Tetragonal RbAgCdSe2 from first principles

RbAgCdSe2 was modelled from CsAgCdTe2 (I-4m2; itself a constructed crystal) by replacing Te by Se, then replacing Cs by Rb.

Method
The geometry is from HSE06 (VASP, 450 eV cutoff) under symmetry constraints. Single-point runs followed with MS-PBEl (VASP). Values from r2SCAN (VASP) and the machine-learned potential MACE-MPA-0+D3(BJ) follow a separate relaxation.

Computing times, on virtual CPUs of a shared Intel Xeon server
Method | k-points | One run
HSE06 (VASP) | 4×4×4 | 4.7 min on 6 CPUs
r2SCAN (VASP) | 6×6×6 | 1.7 min on 1 CPU
MS-PBEl (VASP) | 6×6×6 | 87 s on 1 CPU
mBJ (VASP) | 6×6×6 | 92 s on 1 CPU
DD-PBE0 (VASP) | 3×3×3 | 2.1 min on 1 CPU
MACE-MPA-0+D3(BJ) | n/a | under 1 s on 1 CPU
One run is the wall time to compute the 5-atom cell from scratch, at fixed geometry with those k-points, plus any analysis of its bands, orbitals and charges, which differs between methods. One run of DD-PBE0 (VASP) leaves out the run for its permittivity. Semilocal runs correct the energies, forces and stresses of HSE06 (VASP) for a coarse k-mesh, and a single run's time leaves them out.

MS-PBEl is a meta-GGA “made simple”, meant for molecules on metals. MS-PBEl typically makes a semiconductor's gap 0.7 eV too narrow. The HSE06 k-mesh is coarse, which can put its gap about 0.05 eV off.

Structure
data_RbAgCdSe2
_symmetry_space_group_name_H-M 'I-4m2'
_symmetry_Int_Tables_number 119
_cell_length_a 4.39
_cell_length_b 4.39
_cell_length_c 14.646
_cell_angle_alpha 90
_cell_angle_beta 90
_cell_angle_gamma 90
loop_
_atom_site_label
_atom_site_fract_x
_atom_site_fract_y
_atom_site_fract_z
Ag1 0.5 0 0.25
Cd1 0 0.5 0.25
Se1 0 0 0.3624
Rb1 0 0 0

Stability
At 0 K, MACE-MPA-0+D3(BJ) finds no imaginary vibration in a supercell of 20 atoms.

Properties
Property | HSE06 | r2SCAN | MACE-MPA-0+D3(BJ) | MS-PBEl
Band gap (eV) | 1.56 | 1.07 | n/a | 1.01
Formation energy (eV/atom) | −0.791 | −0.816 | −0.684 | n/a
Volume per atom (Å³) | 28.23 | 27.70 | 27.05 | n/a
Bulk modulus (GPa) | n/a | n/a | 26 | n/a
Harmonic-mean electron mass (m_e) | 0.185 | 0.178 | n/a | 0.186

In HSE06 the gap is nearly direct; the valence edge is mainly Se p and Ag d; the conduction edge is mainly Se s, Cd s and Se p. Local-orbital LDA in the program SIESTA disagrees on the band gap, giving 0.44 eV. PBEsol in the program VASP disagrees on the band gap, giving 0.60 eV.